Relaxed structures: HfTlAlBi2

Biaxial strain was applied to HfTlAlBi2 in the (100) plane. Positive strain is tensile. Indices refer to the conventional cell of the ordered crystal (P-4m2). The atoms and the rest of the lattice relaxed, so that the only stress is the imposed one.

HfTlAlBi2 (P-4m2), relaxed in PBEsol (GPAW):
{"group": "P-4m2", "cell": {"a": 4.15, "c": 8.964}, "sites": [["Al", "1a", 0, 0, 0], ["Bi", "2g", 0, 0.5, 0.2329], ["Hf", "1b", 0.5, 0.5, 0], ["Tl", "1d", 0, 0, 0.5]]}

HfTlAlBi2 (P-4m2), -0.8% biaxial strain in the (100) plane, relaxed in PBEsol (GPAW):
{"group": "Pmm2", "cell": {"a": 4.115, "b": 4.176, "c": 8.894}, "sites": [["Al", "1a", 0, 0, 0.0016], ["Bi", "1b", 0, 0.5, 0.2349], ["Bi", "1c", 0.5, 0, 0.766], ["Hf", "1d", 0.5, 0.5, 0.9988], ["Tl", "1a", 0, 0, 0.4987]]}

HfTlAlBi2 (P-4m2), -1.6% biaxial strain in the (100) plane, relaxed in PBEsol (GPAW):
{"group": "Pmm2", "cell": {"a": 4.082, "b": 4.204, "c": 8.822}, "sites": [["Al", "1a", 0, 0, 0.0032], ["Bi", "1b", 0, 0.5, 0.2368], ["Bi", "1c", 0.5, 0, 0.765], ["Hf", "1d", 0.5, 0.5, 0.9976], ["Tl", "1a", 0, 0, 0.4975]]}

HfTlAlBi2 (P-4m2), -2.4% biaxial strain in the (100) plane, relaxed in PBEsol (GPAW):
{"group": "Pmm2", "cell": {"a": 4.049, "b": 4.234, "c": 8.75}, "sites": [["Al", "1a", 0, 0, 0.0048], ["Bi", "1b", 0, 0.5, 0.2386], ["Bi", "1c", 0.5, 0, 0.764], ["Hf", "1d", 0.5, 0.5, 0.9964], ["Tl", "1a", 0, 0, 0.4962]]}

HfTlAlBi2 (P-4m2), -2.4% biaxial strain in the (100) plane, other dimensions held, relaxed in PBEsol (GPAW):
{"group": "Pmm2", "cell": {"a": 4.049, "b": 4.148, "c": 8.75}, "sites": [["Al", "1a", 0, 0, 0.0028], ["Bi", "1b", 0, 0.5, 0.2395], ["Bi", "1c", 0.5, 0, 0.7619], ["Hf", "1d", 0.5, 0.5, 0.9979], ["Tl", "1a", 0, 0, 0.4979]]}
